Relaxed structures: I4/mmm In(101) on P6/mmm YCu5(0001)

7 cells of In(101) on 3 of YCu5(0001), with [12-1] along [1-100]; the film is strained by −1.1% and −1.7% in the plane and +2.5% along its normal. The learned potential PET-MAD placed the film on the substrate, for up to three pairs of terminations. DFT then relaxed up to 6 Å on each side of the interface, with the rest of the substrate held and the rest of the film rigid, and the same atoms of each slab alone.

The interface (Cu45In35Y9), relaxed in r2SCAN+rVV10:
89
Lattice="0 8.6514 0 -7.4923 -4.3257 0 0 0 38.4" pbc="T T F"
Cu -4.997 -2.882 7.667
Cu -2.497 -1.44 7.667
Cu -2.5 1.444 7.667
Cu -4.995 2.886 7.667
Cu 0 2.886 7.667
Cu -0.002 5.769 7.667
Y -4.998 0.001 7.896
Y -0.003 0.001 7.896
Y -2.501 4.327 7.896
Cu -6.242 -2.161 9.684
Cu -3.746 -2.162 9.682
Cu -2.498 0 9.682
Cu -6.244 2.163 9.682
Cu -3.745 2.164 9.684
Cu -1.249 2.163 9.682
Cu -4.995 4.326 9.682
Cu 0 4.326 9.682
Cu -1.247 6.49 9.684
Cu -4.994 -2.883 11.683
Cu -2.498 -1.441 11.683
Y -4.995 0.001 11.732
Y 0 0.001 11.732
Cu -7.491 1.443 11.683
Cu -2.496 1.443 11.683
Cu -4.995 2.884 11.683
Cu 0 2.884 11.683
Y -2.498 4.327 11.732
Cu -6.243 -2.159 13.681
Cu -2.486 0.002 13.692
Cu -6.242 2.154 13.693
Cu -3.743 2.154 13.687
Cu -1.253 2.166 13.688
Cu -4.995 4.318 13.682
Cu -0.005 4.326 13.691
Cu -3.737 6.489 13.685
Cu -1.244 6.486 13.69
Y -4.992 -0.013 15.693
Cu -7.49 1.441 15.707
Cu -2.497 1.439 15.703
Cu -4.99 2.862 15.685
Cu -0.016 2.885 15.68
Y -7.485 4.324 15.713
Y -2.492 4.326 15.731
Cu -4.987 5.756 15.657
Cu -2.472 7.218 15.689
Cu -6.233 -2.175 17.644
Cu -2.477 -0.008 17.73
Cu -6.241 2.156 17.733
Cu -3.733 2.17 17.728
Cu -1.239 2.162 17.744
Cu -4.974 4.341 17.672
Cu -0.017 4.315 17.736
Cu -3.749 6.476 17.658
Cu -1.246 6.483 17.758
In -5.003 0.025 18.856
In -7.479 4.288 18.922
In -2.46 4.326 18.993
In -4.975 3.144 20.11
In -7.081 -1.652 20.166
In -2.96 -1.624 20.188
In -2.413 1.356 20.245
In -7.457 1.357 20.403
In -2.748 4.764 22.348
In -5.055 -1.468 22.541
In -5.956 4.26 22.631
In -1.263 7.535 22.615
In -4.382 1.433 22.66
In -0.988 2.285 22.767
In -6.97 -1.013 25.277
In -3.759 -0.395 25.277
In -0.547 0.223 25.277
In -5.899 2.077 25.277
In -2.688 2.695 25.277
In -4.829 5.166 25.277
In -1.618 5.784 25.277
In -6.629 -2.89 27.99
In -5.559 0.199 27.99
In -2.348 0.817 27.99
In -4.488 3.289 27.99
In -1.277 3.907 27.99
In -3.418 6.379 27.99
In -0.207 6.997 27.99
In -5.216 -1.664 30.738
In -2.005 -1.046 30.738
In -7.357 0.808 30.738
In -4.146 1.426 30.738
In -0.935 2.044 30.738
In -6.287 3.898 30.738
In -3.076 4.516 30.738

The strained slab of I4/mmm In(101) alone (In35), relaxed in r2SCAN+rVV10:
35
Lattice="0 8.6514 0 -7.4923 -4.3257 0 0 0 24" pbc="T T F"
In -6.426 -2.572 6.648
In -5.355 0.518 6.648
In -2.144 1.136 6.648
In -4.285 3.607 6.648
In -1.074 4.225 6.648
In -3.215 6.697 6.648
In -0.004 7.315 6.648
In -5.099 -1.439 9.327
In -1.888 -0.822 9.327
In -7.24 1.032 9.327
In -4.029 1.65 9.327
In -0.818 2.268 9.327
In -6.169 4.122 9.327
In -2.958 4.74 9.327
In -6.933 -0.889 11.98
In -3.722 -0.271 11.98
In -0.511 0.347 11.98
In -5.862 2.201 11.98
In -2.651 2.819 11.98
In -4.792 5.291 11.98
In -1.581 5.909 11.98
In -6.592 -2.766 14.692
In -5.522 0.324 14.692
In -2.311 0.942 14.692
In -4.452 3.413 14.692
In -1.241 4.031 14.692
In -3.381 6.503 14.692
In -0.17 7.121 14.692
In -5.18 -1.54 17.441
In -1.969 -0.921 17.441
In -7.32 0.932 17.441
In -4.109 1.55 17.441
In -0.898 2.168 17.441
In -6.25 4.022 17.441
In -3.039 4.64 17.441

The interface (Cu45In35Y9), relaxed in r2SCAN+rVV10:
89
Lattice="0 8.6514 0 -7.4923 -4.3257 0 0 0 38.4" pbc="T T F"
Cu -6.249 -2.165 7.584
Cu -3.749 -2.163 7.586
Cu -2.502 0.002 7.586
Cu -6.246 2.163 7.586
Cu -3.752 2.161 7.584
Cu -1.251 2.163 7.586
Cu -4.999 4.327 7.586
Cu -0.004 4.327 7.586
Cu -1.254 6.487 7.584
Cu -4.997 -2.882 9.53
Cu -7.491 -1.441 9.53
Cu -2.496 -1.441 9.53
Y -4.996 0 9.457
Y -0.001 0 9.457
Cu -2.499 1.444 9.53
Cu -4.994 2.885 9.53
Y -2.498 4.326 9.457
Cu -0.002 5.77 9.53
Cu -6.245 -2.163 11.515
Cu -3.747 -2.164 11.513
Cu -2.501 0 11.513
Cu -6.244 2.162 11.513
Cu -3.747 2.163 11.515
Cu -1.249 2.162 11.513
Cu -4.998 4.326 11.513
Cu -0.003 4.326 11.513
Cu -1.25 6.489 11.515
Y -4.994 0.001 13.382
Y -2.494 4.329 13.375
Y -7.489 -4.32 13.495
Cu -2.495 -1.433 13.534
Cu -7.49 1.447 13.531
Cu -2.489 1.443 13.529
Cu -5.003 2.89 13.533
Cu -0.001 2.888 13.531
Cu -4.99 5.765 13.53
Cu -6.251 -2.186 15.542
Cu -3.748 -2.149 15.504
Cu -7.484 0.01 15.503
Cu -2.468 0.015 15.55
Cu -1.228 2.144 15.542
Cu -3.745 2.171 15.495
Cu -5.024 4.331 15.546
Cu -1.226 6.532 15.54
Cu -6.258 2.194 15.553
Y -4.995 0.016 17.123
Y -2.494 4.341 17.081
Y -7.482 -4.32 17.465
Cu -7.479 -1.387 17.574
Cu -2.541 -1.439 17.576
Cu -2.531 1.496 17.588
Cu -4.943 2.872 17.586
Cu -0.014 5.722 17.596
Cu -4.938 5.797 17.597
In -5.931 -1.634 19.802
In -3.122 0.05 19.776
In -5.969 1.701 19.794
In -1.556 2.791 19.766
In -4.347 4.336 19.805
In -1.612 5.973 19.782
In -0.07 0.042 20.634
In -5.071 -0.05 22.383
In -4.033 3.077 22.565
In -0.793 3.588 22.578
In -2.811 6.149 22.556
In -5.929 -3.009 22.735
In -2.085 0.65 22.72
In -7.156 2.236 22.728
In -4.665 -2.146 25.352
In -6.806 0.326 25.352
In -3.595 0.944 25.352
In -0.384 1.562 25.352
In -5.735 3.415 25.352
In -2.524 4.033 25.352
In -1.454 7.123 25.352
In -6.465 -1.551 28.064
In -3.254 -0.934 28.064
In -5.395 1.538 28.064
In -2.184 2.156 28.064
In -4.324 4.628 28.064
In -1.113 5.246 28.064
In -0.043 8.336 28.064
In -6.123 -3.415 30.813
In -5.053 -0.325 30.813
In -1.842 0.293 30.813
In -7.193 2.147 30.813
In -3.982 2.765 30.813
In -0.771 3.383 30.813
In -2.912 5.855 30.813
